Relaxed structures: Fm-3m KCl(100) on Pn-3m Cu2O(110)

4 cells of KCl(100) on 3 of Cu2O(110), with [001] along [1-10]; the film is strained by +1.9% and −3.9% in the plane and +0.5% along its normal. The learned potential PET-MAD placed the film on the substrate, for up to three pairs of terminations. DFT then relaxed up to 6 Å on each side of the interface, with the rest of the substrate held and the rest of the film rigid, and the same atoms of each slab alone.

The interface (24 Cl, 96 Cu, 24 K and 48 O atoms), relaxed in r2SCAN+rVV10:
192
Lattice="0 5.996 0 -12.7194 0 0 0 0 53.76" pbc="T T F"
Cu -10.902 3.002 6.829
Cu -6.662 3.002 6.829
Cu -2.422 3.002 6.829
O -10.474 0.005 7.511
O -6.235 0.005 7.511
O -1.995 0.005 7.511
O -12.67 3.002 7.482
O -8.43 3.002 7.482
O -4.191 3.002 7.482
Cu -9.356 1.411 7.64
Cu -5.117 1.411 7.64
Cu -0.877 1.411 7.64
Cu -9.355 4.595 7.644
Cu -5.115 4.595 7.644
Cu -0.875 4.595 7.644
Cu -11.576 0.005 8.958
Cu -7.337 0.005 8.958
Cu -3.097 0.005 8.958
Cu -11.796 2.997 9.145
Cu -7.556 2.997 9.145
Cu -3.316 2.997 9.145
O -12.669 0.005 10.458
O -8.429 0.005 10.458
O -4.189 0.005 10.458
Cu -9.479 1.518 10.501
Cu -5.24 1.518 10.501
Cu -1 1.518 10.501
O -10.566 3.004 10.525
O -6.327 3.004 10.525
O -2.087 3.004 10.525
Cu -9.476 4.486 10.496
Cu -5.236 4.486 10.496
Cu -0.996 4.486 10.496
Cu -11.659 0 11.98
Cu -7.42 0 11.98
Cu -3.18 0 11.98
Cu -11.659 2.998 11.98
Cu -7.42 2.998 11.98
Cu -3.18 2.998 11.98
O -10.6 0 13.479
O -6.36 0 13.479
O -2.12 0 13.479
Cu -9.54 1.499 13.479
Cu -5.3 1.499 13.479
Cu -1.06 1.499 13.479
O -8.48 2.998 13.479
O -4.24 2.998 13.479
O 0 2.998 13.479
Cu -9.54 4.497 13.479
Cu -5.3 4.497 13.479
Cu -1.06 4.497 13.479
Cu -11.659 0 14.978
Cu -7.42 0 14.978
Cu -3.18 0 14.978
Cu -11.659 2.998 14.978
Cu -7.42 2.998 14.978
Cu -3.18 2.998 14.978
O -8.48 0 16.477
O -4.24 0 16.477
O 0 0 16.477
Cu -9.54 1.499 16.477
Cu -5.3 1.499 16.477
Cu -1.06 1.499 16.477
O -10.6 2.998 16.477
O -6.36 2.998 16.477
O -2.12 2.998 16.477
Cu -9.54 4.497 16.477
Cu -5.3 4.497 16.477
Cu -1.06 4.497 16.477
Cu -11.659 0 17.976
Cu -7.42 0 17.976
Cu -3.18 0 17.976
Cu -11.659 2.998 17.976
Cu -7.42 2.998 17.976
Cu -3.18 2.998 17.976
O -10.6 0 19.475
O -6.36 0 19.475
O -2.12 0 19.475
Cu -9.54 1.499 19.475
Cu -5.3 1.499 19.475
Cu -1.06 1.499 19.475
O -8.48 2.998 19.475
O -4.24 2.998 19.475
O 0 2.998 19.475
Cu -9.54 4.497 19.475
Cu -5.3 4.497 19.475
Cu -1.06 4.497 19.475
Cu -11.659 0 20.974
Cu -7.42 0 20.974
Cu -3.18 0 20.974
Cu -11.659 2.998 20.974
Cu -7.42 2.998 20.974
Cu -3.18 2.998 20.974
O -8.48 0 22.473
O -4.24 0 22.473
O 0 0 22.473
Cu -9.54 1.499 22.473
Cu -5.3 1.499 22.473
Cu -1.06 1.499 22.473
O -10.6 2.998 22.473
O -6.36 2.998 22.473
O -2.12 2.998 22.473
Cu -9.54 4.497 22.473
Cu -5.3 4.497 22.473
Cu -1.06 4.497 22.473
Cu -11.659 0 23.972
Cu -7.42 0 23.972
Cu -3.18 0 23.972
Cu -11.659 2.998 23.972
Cu -7.42 2.998 23.972
Cu -3.18 2.998 23.972
O -6.341 0.046 25.439
Cu -5.285 1.549 25.432
Cu -1.055 1.455 25.419
Cu -1.049 4.449 25.421
Cu -5.28 4.544 25.433
O -10.618 0.01 25.48
Cu -9.54 1.506 25.458
O -12.695 2.95 25.473
O -8.469 3.006 25.473
O -4.222 3.046 25.47
Cu -9.544 4.505 25.474
O -2.124 5.946 25.457
Cu -7.493 0.035 26.878
Cu -3.257 0.057 26.93
Cu -3.171 2.929 26.986
Cu -11.643 3.038 27.006
Cu -7.453 3.079 27.025
Cu -11.712 5.891 26.973
Cu -1.248 1.311 28.064
Cu -1.025 4.31 28.084
Cu -9.51 1.632 28.195
Cu -5.321 1.695 28.218
Cu -5.517 4.736 28.208
Cu -9.585 4.492 28.308
O -8.573 0.052 28.374
O -4.295 0.146 28.462
O -2.152 2.875 28.523
O -6.408 3.16 28.519
O -0.092 5.868 28.459
O -10.675 3.024 28.601
Cu -3.26 4.503 29.03
Cu -11.779 1.467 29.077
Cu -7.1 0.45 29.455
K -2.965 1.365 30.834
K -12.324 4.399 30.911
K -6.224 3.872 31.206
Cl -3.025 4.363 31.346
Cl -6.177 0.893 31.376
Cl -12.473 1.409 31.351
Cl -9.257 4.336 31.434
K -9.394 1.338 31.468
Cl -2.996 1.276 34.317
Cl -12.504 4.294 34.342
K -12.554 1.294 34.421
Cl -6.147 4.149 34.398
K -2.951 4.271 34.397
K -6.132 1.153 34.464
Cl -9.324 1.27 34.496
K -9.345 4.269 34.455
Cl -12.513 1.247 37.542
K -9.333 1.247 37.542
Cl -6.154 1.247 37.542
K -2.974 1.247 37.542
K -12.513 4.245 37.542
Cl -9.333 4.245 37.542
K -6.154 4.245 37.542
Cl -2.974 4.245 37.542
K -12.513 1.247 40.678
Cl -9.333 1.247 40.678
K -6.154 1.247 40.678
Cl -2.974 1.247 40.678
Cl -12.513 4.245 40.678
K -9.333 4.245 40.678
Cl -6.154 4.245 40.678
K -2.974 4.245 40.678
Cl -12.518 1.248 43.814
Cl -6.159 1.248 43.814
K -9.32 1.255 43.816
K -2.961 1.255 43.816
Cl -9.339 4.246 43.814
Cl -2.979 4.246 43.814
K -12.5 4.253 43.816
K -6.141 4.253 43.816
K -12.511 1.248 46.929
Cl -9.332 1.246 46.946
K -6.151 1.248 46.929
Cl -2.972 1.246 46.946
Cl -12.511 4.244 46.946
K -9.331 4.245 46.929
Cl -6.152 4.244 46.946
K -2.971 4.245 46.929

The strained slab of Fm-3m KCl(100) alone (24 Cl and 24 K atoms), relaxed in r2SCAN+rVV10:
48
Lattice="0 5.996 0 -12.7194 0 0 0 0 28.8" pbc="T T F"
Cl -12.507 1.241 6.581
K -9.328 1.241 6.604
Cl -6.146 1.243 6.58
K -2.963 1.236 6.612
K -12.506 4.24 6.597
Cl -9.328 4.241 6.566
K -6.147 4.242 6.598
Cl -2.966 4.236 6.571
K -12.505 1.237 9.704
Cl -9.329 1.239 9.697
K -6.151 1.235 9.703
Cl -2.973 1.237 9.707
Cl -12.509 4.237 9.702
K -9.329 4.237 9.691
Cl -6.153 4.234 9.7
K -2.969 4.233 9.695
Cl -12.511 1.243 12.831
K -9.331 1.243 12.831
Cl -6.151 1.243 12.831
K -2.971 1.243 12.831
K -12.511 4.241 12.831
Cl -9.331 4.241 12.831
K -6.151 4.241 12.831
Cl -2.971 4.241 12.831
K -12.511 1.243 15.967
Cl -9.331 1.243 15.967
K -6.151 1.243 15.967
Cl -2.971 1.243 15.967
Cl -12.511 4.241 15.967
K -9.331 4.241 15.967
Cl -6.151 4.241 15.967
K -2.971 4.241 15.967
Cl -12.516 1.244 19.103
Cl -6.156 1.244 19.103
K -9.318 1.251 19.105
K -2.958 1.251 19.105
K -12.498 4.249 19.105
Cl -9.336 4.242 19.103
K -6.138 4.249 19.105
Cl -2.977 4.242 19.103
K -12.508 1.244 22.218
Cl -9.329 1.242 22.234
K -6.149 1.244 22.218
Cl -2.97 1.242 22.234
Cl -12.509 4.24 22.234
K -9.329 4.242 22.218
Cl -6.149 4.24 22.234
K -2.969 4.242 22.218
